Relaxed point defects in ZnN6 (P21/c)

Each is one defect in a periodic cell, named by the atoms that it adds and removes. Nearby atoms may have rearranged, and its site needn't be the most stable one. Unless it was free, the lattice is the bulk crystal's, which may come from another functional.

Mo in place of one Zn atom (MoN96Zn15, charge +3, atomic moments summing to 0.9 μB), loosely relaxed in HSE06:
112
Lattice="-6.1083 0 6.7497 -7.6254 0 -6.8129 0 -16.0526 0" pbc="T T T"
Mo -7.688 -14.663 -5.827
N -7.385 -3.586 -5.478
N -7.462 -0.544 -5.509
N -7.267 -4.649 -5.064
N -5.587 -11.787 -4.642
N -8.983 -8.654 -4.565
N -5.569 -8.606 -4.551
N -7.174 -5.733 -4.592
N -9.668 -11.877 -4.513
N -7.073 -0.957 -4.397
Zn -8.905 -6.691 -4.102
Zn -5.431 -6.654 -4.077
N -7.666 -14.382 -3.788
N -10.057 -1.547 -3.701
N -6.695 -1.415 -3.443
N -4.414 -14.578 -3.248
N -5.276 -4.087 -2.797
N -7.422 -14.716 -2.684
Zn -8.981 -9.343 -2.63
Zn -5.537 -9.34 -2.633
N -8.747 -4.197 -2.601
N -10.836 -15.06 -2.316
N -4.029 -15.061 -2.288
N -10.7 -10.296 -2.259
N -7.26 -10.329 -2.338
N -3.843 -10.328 -2.25
N -8.823 -7.387 -2.206
N -5.444 -7.374 -2.188
N -5.162 -3.32 -1.967
N -8.602 -3.328 -1.887
N -7.188 -15.06 -1.612
N -10.633 -11.334 -1.642
N -7.201 -11.274 -1.58
N -3.77 -11.345 -1.596
N -10.412 -15.572 -1.312
N -3.611 -15.568 -1.28
N -11.895 -6.855 -1.261
N -1.558 -6.91 -1.193
N -8.406 -6.84 -1.216
N -5.031 -6.849 -1.182
N -11.978 -2.354 -1.161
N -10.546 -12.317 -1.072
N -5.087 -2.481 -1.09
N -8.477 -2.371 -1.138
N -1.604 -2.3 -1.118
N -3.665 -12.306 -0.993
N -7.124 -12.166 -0.878
Zn -10.235 -1.505 -0.752
Zn -3.394 -1.505 -0.741
N -1.175 -6.378 -0.261
N -11.518 -6.308 -0.335
N -8.016 -6.307 -0.288
N -4.65 -6.345 -0.234
Zn -6.803 -2.21 -0.087
N -9.05 -9.617 0.206
N -5.641 -9.61 0.212
N -12.483 -9.517 0.195
N -2.263 -9.573 0.288
Zn -6.96 -14.692 0.398
Zn -10.25 -14.808 0.505
Zn -3.66 -14.832 0.575
N -12.035 -13.81 0.93
N -9.982 -3.852 0.915
N -3.103 -3.869 0.929
N -5.287 -13.883 1.042
N -6.732 -0.556 1.003
N -8.634 -13.906 1.063
N -1.881 -13.908 1.099
N -10.291 -0.682 1.113
N -3.309 -0.68 1.117
N -8.644 -9.179 1.176
N -5.275 -9.169 1.196
N -12.094 -9.069 1.169
N -1.829 -9.123 1.241
N -6.629 -3.652 1.346
N -9.881 -4.804 1.527
N -11.875 -12.75 1.557
N -3.032 -4.811 1.56
N -8.587 -12.878 1.715
N -5.234 -12.868 1.716
N -1.967 -12.851 1.743
N -6.512 -4.713 1.759
N -9.807 -1.131 2.127
N -2.865 -1.126 2.144
N -6.293 -0.737 2.13
N -8.204 -8.715 2.2
N -4.883 -8.698 2.235
N -9.817 -5.82 2.182
N -6.418 -5.797 2.238
N -2.982 -5.815 2.237
N -8.519 -11.932 2.335
N -5.166 -11.936 2.357
Zn -8.149 -6.754 2.677
Zn -4.675 -6.739 2.662
N -9.373 -1.561 3.088
N -5.884 -0.911 3.174
N -3.606 -14.573 3.544
N -7.051 -14.245 3.831
N -4.587 -3.884 3.876
Zn -8.207 -9.435 4.108
Zn -4.819 -9.403 4.148
N -7.957 -4.183 4.235
N -6.512 -10.392 4.648
N -8.078 -7.463 4.566
N -4.679 -7.422 4.568
N -4.463 -3.15 4.731
N -6.71 -14.633 4.837
N -7.816 -3.285 4.911
N -6.451 -11.251 5.488
N -6.339 -15.127 5.886
N -6.37 -12.06 6.292
Zn -6.041 -2.129 6.645

Mo in place of one Zn atom (MoN96Zn15, charge +2, atomic moments summing to 1.8 μB), loosely relaxed in HSE06:
112
Lattice="-6.1083 0 6.7497 -7.6254 0 -6.8129 0 -16.0526 0" pbc="T T T"
N -7.346 -3.949 -6.048
Mo -7.667 -14.801 -5.7
N -7.493 -0.693 -5.595
N -7.241 -4.83 -5.336
N -5.819 -12.77 -5.08
N -5.542 -8.599 -4.565
N -7.166 -5.772 -4.575
N -7.106 -1.338 -4.617
N -5.672 -11.803 -4.518
N -9.053 -8.635 -4.546
N -9.441 -11.913 -4.354
Zn -8.888 -6.656 -4.127
Zn -5.459 -6.63 -4.049
N -6.735 -1.967 -3.76
N -10.067 -1.529 -3.742
N -7.627 -14.665 -3.635
N -4.368 -14.486 -3.249
Zn -5.551 -9.37 -2.683
N -7.318 -14.992 -2.555
Zn -9.011 -9.311 -2.62
N -8.759 -4.141 -2.597
N -5.187 -4.297 -2.467
N -10.825 -14.987 -2.327
N -3.994 -14.974 -2.289
N -10.728 -10.264 -2.256
N -7.289 -10.294 -2.345
N -3.854 -10.324 -2.273
N -8.843 -7.352 -2.21
N -5.443 -7.421 -2.176
N -8.616 -3.276 -1.878
N -5.147 -3.38 -1.801
N -7.226 -11.347 -1.75
N -10.655 -11.285 -1.612
N -3.774 -11.321 -1.589
N -7.031 -15.336 -1.486
N -10.367 -15.475 -1.325
N -3.589 -15.492 -1.279
N -11.866 -6.865 -1.301
N -11.963 -2.189 -1.264
N -7.146 -12.343 -1.205
N -1.585 -6.991 -1.181
N -8.417 -6.806 -1.224
N -1.673 -2.203 -1.211
N -5.033 -6.95 -1.146
N -5.141 -2.385 -1.095
N -8.493 -2.321 -1.126
N -3.663 -12.258 -0.953
N -10.555 -12.249 -1.015
Zn -10.22 -1.401 -0.768
Zn -3.442 -1.422 -0.764
N -11.459 -6.353 -0.369
N -8.02 -6.275 -0.297
N -4.65 -6.5 -0.172
N -1.189 -6.539 -0.215
Zn -6.834 -2.115 -0.078
N -5.667 -9.714 0.237
N -12.517 -9.465 0.186
N -9.058 -9.55 0.158
N -2.285 -9.616 0.317
Zn -6.938 -14.661 0.412
Zn -10.279 -14.677 0.494
Zn -3.584 -14.722 0.567
N -3.149 -3.862 0.888
N -12.064 -13.787 0.983
N -8.611 -13.829 1.038
N -5.266 -13.842 1.045
N -10.025 -3.802 0.953
N -1.814 -13.862 1.125
N -8.659 -9.111 1.131
N -10.282 -0.58 1.089
N -3.344 -0.615 1.107
N -6.8 -0.534 1.13
N -5.3 -9.211 1.191
N -12.101 -9.043 1.16
N -1.873 -9.137 1.266
N -6.631 -3.601 1.358
N -3.056 -4.793 1.535
N -9.915 -4.759 1.557
N -8.548 -12.791 1.673
N -5.202 -12.854 1.756
N -1.832 -12.859 1.845
N -6.519 -4.665 1.766
N -9.857 -1.065 2.11
N -2.884 -1.088 2.116
N -8.231 -8.652 2.16
N -4.908 -8.687 2.203
N -9.839 -5.781 2.204
N -6.429 -5.756 2.231
N -2.987 -5.784 2.228
N -6.372 -0.741 2.243
N -8.477 -11.833 2.276
N -5.104 -11.946 2.427
Zn -4.681 -6.728 2.615
Zn -8.165 -6.698 2.692
N -9.469 -1.532 3.075
N -5.957 -0.942 3.283
N -3.63 -14.531 3.534
N -7.055 -14.138 3.96
Zn -8.234 -9.435 4.039
Zn -4.835 -9.379 4.119
N -4.542 -4.074 4.154
N -7.9 -4.253 4.389
N -8.118 -7.471 4.546
N -4.683 -7.402 4.525
N -6.533 -10.323 4.582
N -4.427 -3.169 4.828
N -6.688 -14.68 4.883
N -7.825 -3.265 4.942
N -6.456 -11.197 5.414
N -6.284 -15.311 5.849
Zn -6.068 -1.305 5.842
N -6.354 -12.015 6.199

Mo in place of one Zn atom (MoN96Zn15, charge +1, atomic moments summing to 2.7 μB), loosely relaxed in HSE06:
112
Lattice="-6.1083 0 6.7497 -7.6254 0 -6.8129 0 -16.0526 0" pbc="T T T"
N -7.341 -4.013 -6.144
Mo -8.126 -15.175 -5.574
N -7.038 -0.925 -5.581
N -7.247 -4.856 -5.389
N -6.17 -12.959 -5.052
N -9.09 -8.638 -4.592
N -5.61 -8.599 -4.609
N -7.174 -5.765 -4.588
N -6.654 -1.578 -4.64
N -6.052 -11.951 -4.54
N -9.166 -11.71 -4.26
Zn -8.884 -6.662 -4.119
Zn -5.455 -6.619 -4.088
N -6.28 -2.191 -3.757
N -10.158 -1.702 -3.698
N -8.03 -15.138 -3.45
N -4.513 -14.662 -3.228
Zn -9.101 -9.382 -2.689
Zn -5.694 -9.341 -2.743
N -7.551 -15.304 -2.412
N -8.581 -4.237 -2.445
N -10.941 -15.018 -2.27
N -10.827 -10.274 -2.272
N -7.358 -10.28 -2.278
N -3.946 -10.251 -2.306
N -4.069 -14.986 -2.233
N -8.871 -7.417 -2.238
N -5.49 -7.406 -2.216
N -4.834 -4.206 -1.981
N -11.925 -3.246 -2.043
N -8.458 -3.275 -1.859
N -7.307 -11.377 -1.773
N -3.853 -11.253 -1.664
N -10.806 -11.261 -1.566
N -4.831 -3.184 -1.495
N -10.472 -15.495 -1.264
N -7.077 -15.511 -1.35
N -7.258 -12.415 -1.306
N -11.876 -6.845 -1.312
N -11.808 -2.309 -1.282
N -3.596 -15.305 -1.162
N -5.031 -6.992 -1.18
N -8.455 -6.908 -1.229
N -1.614 -6.926 -1.234
N -8.372 -2.225 -1.246
N -1.531 -2.196 -1.196
N -3.734 -12.213 -1.061
N -4.861 -2.076 -0.976
N -10.773 -12.186 -0.906
Zn -10.127 -1.412 -0.762
Zn -3.12 -1.157 -0.616
Zn -6.693 -1.513 -0.522
N -11.453 -6.361 -0.371
N -1.179 -6.513 -0.266
N -8.063 -6.415 -0.279
N -4.601 -6.597 -0.203
Zn -3.612 -13.885 0.205
N -9.155 -9.572 0.167
N -12.615 -9.466 0.155
N -5.698 -9.756 0.272
N -2.357 -9.577 0.266
Zn -7.072 -14.6 0.524
Zn -10.56 -14.749 0.604
N -9.966 -3.756 0.909
N -3.073 -3.823 0.914
N -8.819 -13.826 1.042
N -5.397 -13.648 1.034
N -6.533 -3.686 1.015
N -12.374 -14.044 1.147
N -8.751 -9.095 1.119
N -12.183 -9.047 1.122
N -10.071 -0.622 1.09
N -1.934 -13.58 1.184
N -5.324 -9.216 1.206
N -1.927 -9.118 1.218
N -6.74 -0.455 1.155
N -2.313 -0.412 1.157
N -3.007 -4.774 1.534
N -9.915 -4.701 1.539
N -6.465 -4.679 1.569
N -8.757 -12.815 1.716
N -5.358 -12.783 1.896
N -1.751 -12.603 1.885
N -8.32 -8.592 2.126
N -9.61 -1.051 2.116
N -4.921 -8.656 2.192
N -2.964 -5.788 2.197
N -9.871 -5.71 2.21
N -6.418 -5.732 2.16
N -2.433 -1.085 2.167
N -6.252 -0.825 2.197
N -8.683 -11.875 2.35
Zn -4.705 -6.663 2.592
Zn -8.147 -6.605 2.618
N -5.269 -11.984 2.695
N -9.181 -1.444 3.096
N -5.799 -1.177 3.18
N -3.739 -14.565 3.587
N -7.095 -14.392 3.955
Zn -8.309 -9.32 3.998
Zn -4.902 -9.332 4.115
N -4.448 -4.115 4.055
N -7.865 -4.117 4.221
N -6.639 -10.203 4.53
N -8.194 -7.368 4.497
N -4.707 -7.356 4.508
N -6.764 -14.915 4.911
N -7.751 -3.191 4.867
N -6.579 -11.17 5.263
N -6.4 -15.499 5.907
N -6.486 -12.069 5.95
Zn -5.878 -1.464 6.036

Mo in place of one Zn atom (MoN96Zn15), loosely relaxed in HSE06:
112
Lattice="-6.1083 0 6.7497 -7.6254 0 -6.8129 0 -16.0526 0" pbc="T T T"
N -7.275 -4.029 -6.059
Mo -8.149 -15.037 -5.455
N -6.3 -14.282 -5.454
N -7.269 -0.962 -5.547
N -7.212 -4.894 -5.326
N -7.155 -13.378 -5.23
N -7.209 -12.192 -4.847
N -8.517 -11.761 -4.675
N -9.047 -8.622 -4.681
N -5.557 -8.639 -4.578
N -6.825 -1.57 -4.608
N -7.149 -5.825 -4.548
Zn -5.4 -6.646 -4.088
Zn -8.837 -6.712 -3.947
N -10.233 -1.693 -3.766
N -6.395 -2.133 -3.714
Zn -8.923 -10.183 -3.453
N -8.112 -15.104 -3.394
N -4.544 -14.392 -3.129
Zn -5.607 -9.328 -2.664
N -10.676 -10.516 -2.492
N -7.628 -15.248 -2.354
N -7.25 -10.378 -2.336
N -3.857 -10.235 -2.269
N -8.592 -4.248 -2.337
N -11.015 -15.005 -2.169
N -4.144 -14.832 -2.159
N -5.427 -7.387 -2.203
N -8.79 -7.432 -2.121
N -4.859 -4.165 -2.037
N -11.951 -3.199 -1.97
N -8.507 -3.26 -1.785
N -10.755 -11.435 -1.7
N -7.199 -11.371 -1.643
N -3.805 -11.208 -1.562
N -4.866 -3.157 -1.518
N -7.141 -15.498 -1.296
N -11.776 -6.903 -1.293
N -11.861 -2.224 -1.251
N -10.487 -15.443 -1.172
N -4.935 -6.951 -1.19
N -8.439 -2.192 -1.204
N -1.575 -2.179 -1.181
N -3.718 -15.27 -1.115
N -8.381 -6.988 -1.105
N -10.834 -12.288 -0.951
N -7.17 -12.3 -0.985
N -4.901 -2.066 -0.967
N -3.747 -12.132 -0.896
Zn -10.174 -1.372 -0.664
Zn -3.162 -1.116 -0.663
N -1.105 -6.283 -0.578
Zn -6.726 -1.427 -0.571
N -11.431 -6.398 -0.332
N -4.48 -6.54 -0.232
N -7.972 -6.588 -0.1
N -2.316 -9.157 0.028
N -12.39 -9.561 0.139
N -9.098 -9.987 0.213
N -5.656 -9.647 0.207
Zn -7.105 -14.585 0.536
Zn -3.626 -14.093 0.468
Zn -10.57 -14.637 0.696
N -3.001 -3.91 0.875
N -9.968 -3.72 0.95
N -1.875 -8.89 1.042
N -6.469 -3.686 1.031
N -8.824 -13.796 1.14
N -5.435 -13.702 1.142
N -8.706 -9.393 1.101
N -12.04 -9.117 1.129
N -5.253 -9.159 1.157
N -10.173 -0.561 1.179
N -6.796 -0.459 1.182
N -2.468 -0.297 1.153
N -1.976 -13.609 1.322
N -2.922 -4.83 1.538
N -9.907 -4.694 1.534
N -6.377 -4.687 1.569
N -1.958 -12.394 1.717
N -8.728 -12.854 1.903
N -5.415 -12.747 1.897
N -8.285 -8.768 2.046
N -6.327 -5.745 2.15
N -2.552 -1.02 2.133
N -4.824 -8.648 2.158
Zn -8.091 -6.756 2.179
N -2.878 -5.817 2.244
N -9.836 -5.729 2.16
N -9.7 -0.951 2.214
N -6.31 -0.84 2.219
N -8.618 -11.983 2.622
N -5.353 -11.86 2.6
Zn -4.64 -6.657 2.639
N -9.259 -1.301 3.205
N -5.857 -1.204 3.198
N -3.873 -14.587 3.701
N -7.102 -14.387 3.975
Zn -8.239 -9.276 4.001
N -7.866 -3.953 4.036
Zn -4.705 -9.393 4.059
N -8.097 -7.292 4.246
N -4.439 -4.104 4.168
N -6.514 -10.099 4.546
N -4.521 -7.432 4.504
N -7.773 -3.1 4.779
N -6.811 -14.865 4.966
N -6.524 -11.129 5.189
N -7.637 -6.77 5.231
N -6.512 -12.091 5.793
N -6.513 -15.425 5.999
Zn -5.952 -1.399 6.074

Mo in place of one Zn atom (MoN96Zn15, charge -1, atomic moments summing to 1 μB), loosely relaxed in HSE06:
112
Lattice="-6.1083 0 6.7497 -7.6254 0 -6.8129 0 -16.0526 0" pbc="T T T"
N -7.268 -4.067 -6.078
N -6.254 -14.275 -5.498
N -7.333 -1.039 -5.538
Mo -8.162 -15.085 -5.364
N -7.2 -4.924 -5.337
N -7.121 -13.429 -5.177
N -7.202 -12.226 -4.832
N -9.029 -8.636 -4.657
N -8.514 -11.796 -4.638
N -5.563 -8.646 -4.563
N -7.134 -5.848 -4.55
N -6.828 -1.636 -4.627
Zn -5.387 -6.654 -4.08
Zn -8.818 -6.724 -3.931
N -6.356 -2.191 -3.748
N -10.286 -1.704 -3.747
N -8.119 -15.148 -3.494
Zn -8.898 -10.229 -3.454
N -4.522 -14.333 -3.095
Zn -5.604 -9.33 -2.65
N -10.665 -10.518 -2.49
N -7.777 -14.798 -2.373
N -8.576 -4.253 -2.378
N -7.256 -10.339 -2.287
N -3.857 -10.223 -2.275
N -11.037 -15.03 -2.208
N -5.41 -7.38 -2.191
N -4.143 -14.805 -2.134
N -8.765 -7.41 -2.098
N -4.954 -4.198 -1.986
N -11.944 -3.241 -1.92
N -8.505 -3.264 -1.82
N -10.732 -11.453 -1.715
N -3.809 -11.199 -1.563
N -7.204 -11.256 -1.495
N -4.929 -3.166 -1.514
N -7.192 -15.351 -1.396
N -11.748 -6.968 -1.257
N -10.534 -15.464 -1.201
N -4.907 -6.947 -1.184
N -11.862 -2.239 -1.244
N -8.439 -2.206 -1.231
N -1.584 -2.188 -1.183
N -3.739 -15.284 -1.098
N -8.36 -6.96 -1.084
N -10.79 -12.321 -0.983
N -4.934 -2.053 -1.018
N -3.753 -12.118 -0.895
Zn -6.73 -1.166 -0.923
N -7.165 -12.099 -0.734
Zn -10.151 -1.354 -0.69
Zn -3.186 -1.124 -0.69
N -1.083 -6.312 -0.551
N -11.387 -6.493 -0.286
N -4.443 -6.542 -0.228
N -7.959 -6.557 -0.077
N -2.314 -9.177 0.059
N -9.178 -9.894 0.211
N -12.429 -9.586 0.176
N -5.664 -9.563 0.195
Zn -7.108 -14.527 0.379
Zn -10.558 -14.604 0.646
Zn -3.608 -14.233 0.575
N -2.995 -3.903 0.931
N -9.968 -3.711 1.001
N -6.424 -3.73 1.041
N -6.776 -0.45 1.026
N -8.817 -13.79 1.142
N -8.745 -9.339 1.105
N -1.865 -8.903 1.069
N -5.427 -13.732 1.152
N -12.065 -9.132 1.155
N -5.243 -9.12 1.158
N -10.169 -0.551 1.156
N -2.531 -0.314 1.168
N -1.952 -13.606 1.293
N -2.913 -4.836 1.574
N -9.898 -4.692 1.573
N -6.344 -4.717 1.599
N -1.95 -12.414 1.744
N -8.712 -12.846 1.893
N -5.393 -12.771 1.891
N -8.282 -8.752 2.055
N -2.62 -1.036 2.149
N -6.314 -0.851 2.059
N -4.796 -8.648 2.169
Zn -8.073 -6.745 2.224
N -6.308 -5.769 2.205
N -9.821 -5.732 2.191
N -9.692 -0.917 2.195
N -2.864 -5.837 2.26
N -8.586 -11.965 2.601
N -5.32 -11.875 2.586
Zn -4.621 -6.664 2.685
N -5.885 -1.229 3.051
N -9.255 -1.243 3.197
N -3.882 -14.611 3.656
N -7.204 -14.448 3.979
Zn -4.702 -9.437 4.044
Zn -8.236 -9.309 3.995
N -7.891 -3.947 4.021
N -8.09 -7.317 4.279
N -4.417 -4.18 4.26
N -6.509 -10.119 4.543
N -4.509 -7.47 4.533
N -7.79 -3.099 4.769
N -6.846 -14.927 4.949
N -6.516 -11.161 5.174
N -7.623 -6.799 5.26
N -6.5 -12.128 5.766
N -6.46 -15.45 5.97
Zn -5.947 -1.37 6.036

Mo in place of one Zn atom (MoN96Zn15, charge -2), relaxed in HSE06:
112
Lattice="-6.1083 0 6.7497 -7.6254 0 -6.8129 0 -16.0526 0" pbc="T T T"
N -7.253 -4.111 -6.109
N -7.445 -1.091 -5.528
N -6.201 -14.309 -5.401
N -7.188 -4.957 -5.356
Mo -8.211 -15.097 -5.319
N -7.117 -13.488 -5.182
N -7.189 -12.256 -4.897
N -8.494 -11.802 -4.731
N -5.556 -8.654 -4.571
N -9.025 -8.638 -4.647
N -7.126 -5.873 -4.56
N -6.878 -1.672 -4.646
Zn -5.378 -6.664 -4.077
Zn -8.811 -6.729 -3.92
N -6.357 -2.226 -3.793
N -10.273 -1.713 -3.728
N -8.145 -15.089 -3.483
Zn -8.868 -10.297 -3.512
N -4.508 -14.12 -2.963
Zn -5.598 -9.359 -2.669
N -10.64 -10.526 -2.525
N -8.588 -4.256 -2.419
N -7.92 -14.71 -2.346
N -7.258 -10.345 -2.301
N -3.851 -10.215 -2.278
N -11.056 -15.007 -2.192
N -5.41 -7.395 -2.198
N -4.147 -14.697 -2.053
N -8.76 -7.387 -2.083
N -4.999 -4.228 -2.03
N -11.926 -3.238 -1.874
N -8.511 -3.276 -1.842
N -10.701 -11.446 -1.728
N -4.959 -3.192 -1.561
N -7.211 -11.227 -1.465
N -3.82 -11.156 -1.509
N -7.221 -15.313 -1.396
N -11.725 -7.003 -1.254
N -10.578 -15.455 -1.182
N -4.901 -6.957 -1.198
N -11.846 -2.23 -1.21
N -8.426 -2.234 -1.235
N -1.581 -2.171 -1.194
N -3.756 -15.273 -1.062
N -8.345 -6.934 -1.076
N -4.951 -2.084 -1.068
N -10.748 -12.294 -0.974
Zn -6.713 -1.077 -1.048
N -3.791 -12.029 -0.784
N -7.174 -12.029 -0.663
Zn -10.104 -1.308 -0.714
Zn -3.215 -1.114 -0.74
N -1.066 -6.353 -0.549
N -11.366 -6.535 -0.279
N -4.432 -6.546 -0.245
N -7.935 -6.531 -0.072
N -2.315 -9.164 0.068
N -9.215 -9.811 0.176
N -12.442 -9.592 0.174
N -5.682 -9.509 0.177
Zn -7.137 -14.574 0.364
Zn -10.564 -14.588 0.67
Zn -3.634 -14.414 0.746
N -2.963 -3.919 0.918
N -9.948 -3.723 1.019
N -6.392 -3.747 1.043
N -6.715 -0.498 1.02
N -8.76 -9.292 1.08
N -12.068 -9.139 1.15
N -5.249 -9.087 1.143
N -1.864 -8.895 1.078
N -8.82 -13.784 1.179
N -5.457 -13.763 1.2
N -10.141 -0.553 1.153
N -2.661 -0.341 1.169
N -1.977 -13.629 1.309
N -2.896 -4.848 1.568
N -9.882 -4.705 1.588
N -6.321 -4.727 1.611
N -1.958 -12.421 1.716
N -8.699 -12.823 1.9
N -5.405 -12.753 1.862
N -8.273 -8.74 2.038
N -6.27 -0.896 2.056
N -4.792 -8.633 2.157
Zn -8.056 -6.741 2.247
N -6.293 -5.777 2.227
N -9.809 -5.749 2.201
N -2.676 -1.046 2.164
N -9.685 -0.914 2.202
N -2.855 -5.848 2.258
N -5.324 -11.804 2.486
N -8.553 -11.92 2.579
Zn -4.607 -6.661 2.705
N -5.85 -1.277 3.056
N -9.267 -1.234 3.216
N -3.894 -14.57 3.674
N -7.246 -14.475 3.965
Zn -4.687 -9.475 4.001
Zn -8.23 -9.354 3.961
N -7.883 -3.952 4.035
N -8.074 -7.349 4.278
N -4.393 -4.188 4.319
N -6.495 -10.117 4.533
N -4.483 -7.498 4.533
N -7.784 -3.09 4.771
N -6.847 -14.939 4.93
N -6.506 -11.176 5.141
N -7.607 -6.835 5.26
N -6.496 -12.155 5.712
N -6.423 -15.427 5.949
Zn -5.936 -1.318 6.025

Cr in place of one Zn atom (CrN96Zn15, charge +2, atomic moments summing to 1.8 μB), loosely relaxed in r2SCAN+rVV10:
112
Lattice="-6.1083 0 6.7497 -7.6254 0 -6.8129 0 -16.0526 0" pbc="T T T"
N -7.336 -3.89 -6.002
Cr -7.717 -14.908 -5.649
N -7.416 -0.739 -5.539
N -7.226 -4.797 -5.308
N -5.994 -12.882 -5.076
N -7.145 -5.768 -4.574
N -5.874 -11.905 -4.504
N -9.058 -8.632 -4.534
N -5.552 -8.595 -4.545
N -7.034 -1.349 -4.54
N -9.333 -11.903 -4.391
Zn -8.862 -6.658 -4.14
Zn -5.441 -6.625 -4.051
N -7.776 -14.744 -3.662
N -6.67 -1.966 -3.654
N -10.061 -1.527 -3.707
N -4.384 -14.5 -3.266
Zn -5.568 -9.364 -2.658
N -7.373 -15.035 -2.592
Zn -9.023 -9.309 -2.602
N -8.747 -4.152 -2.585
N -5.169 -4.281 -2.491
N -10.784 -14.955 -2.348
N -4.006 -14.98 -2.29
N -10.735 -10.276 -2.284
N -7.301 -10.283 -2.33
N -3.864 -10.315 -2.287
N -5.429 -7.41 -2.175
N -8.832 -7.342 -2.22
N -8.597 -3.275 -1.866
N -5.124 -3.375 -1.793
N -7.239 -11.326 -1.703
N -10.687 -11.268 -1.58
N -3.765 -11.311 -1.59
N -7.017 -15.335 -1.522
N -10.374 -15.458 -1.323
N -3.603 -15.486 -1.266
N -11.85 -6.865 -1.322
N -11.944 -2.179 -1.264
N -1.569 -6.989 -1.192
N -8.396 -6.808 -1.223
N -1.655 -2.176 -1.208
N -7.155 -12.314 -1.123
N -5.014 -6.935 -1.141
N -5.118 -2.391 -1.062
N -8.47 -2.302 -1.125
N -10.613 -12.205 -0.917
N -3.639 -12.247 -0.938
Zn -10.199 -1.378 -0.803
Zn -3.43 -1.407 -0.756
N -11.461 -6.358 -0.367
N -7.987 -6.286 -0.282
N -4.627 -6.468 -0.163
N -1.153 -6.544 -0.219
Zn -6.822 -2.104 -0.065
N -9.071 -9.535 0.124
N -5.677 -9.67 0.183
N -12.498 -9.45 0.167
N -2.277 -9.604 0.297
Zn -6.938 -14.633 0.357
Zn -10.349 -14.698 0.52
Zn -3.536 -14.699 0.58
N -10.009 -3.809 0.924
N -3.106 -3.827 0.887
N -12.196 -13.907 0.983
N -8.644 -13.88 1.031
N -5.254 -13.862 1.043
N -1.73 -13.861 1.077
N -5.29 -9.18 1.149
N -8.664 -9.097 1.107
N -10.272 -0.607 1.074
N -3.299 -0.599 1.111
N -6.768 -0.507 1.104
N -12.095 -9.035 1.161
N -1.868 -9.129 1.262
N -6.629 -3.572 1.378
N -9.901 -4.772 1.539
N -3.012 -4.771 1.532
N -5.197 -12.854 1.742
N -8.585 -12.832 1.666
N -1.736 -12.856 1.799
N -6.505 -4.653 1.771
N -8.226 -8.644 2.142
N -9.854 -1.087 2.108
N -2.861 -1.077 2.136
N -4.878 -8.671 2.17
N -9.823 -5.801 2.187
N -6.407 -5.755 2.228
N -2.949 -5.778 2.217
N -6.331 -0.689 2.229
N -8.516 -11.864 2.272
N -5.106 -11.93 2.409
Zn -4.65 -6.714 2.568
Zn -8.141 -6.689 2.68
N -9.476 -1.552 3.09
N -5.911 -0.852 3.283
N -3.54 -14.477 3.491
Zn -8.253 -9.428 4.015
N -7.042 -14.159 4.09
Zn -4.823 -9.373 4.08
N -4.545 -4.047 4.106
N -7.9 -4.226 4.359
N -6.538 -10.266 4.53
N -8.127 -7.461 4.532
N -4.642 -7.398 4.481
N -4.424 -3.149 4.805
N -7.812 -3.239 4.932
N -6.692 -14.716 5.024
N -6.458 -11.148 5.369
N -6.303 -15.377 5.983
Zn -6.043 -1.348 5.96
N -6.35 -11.968 6.163
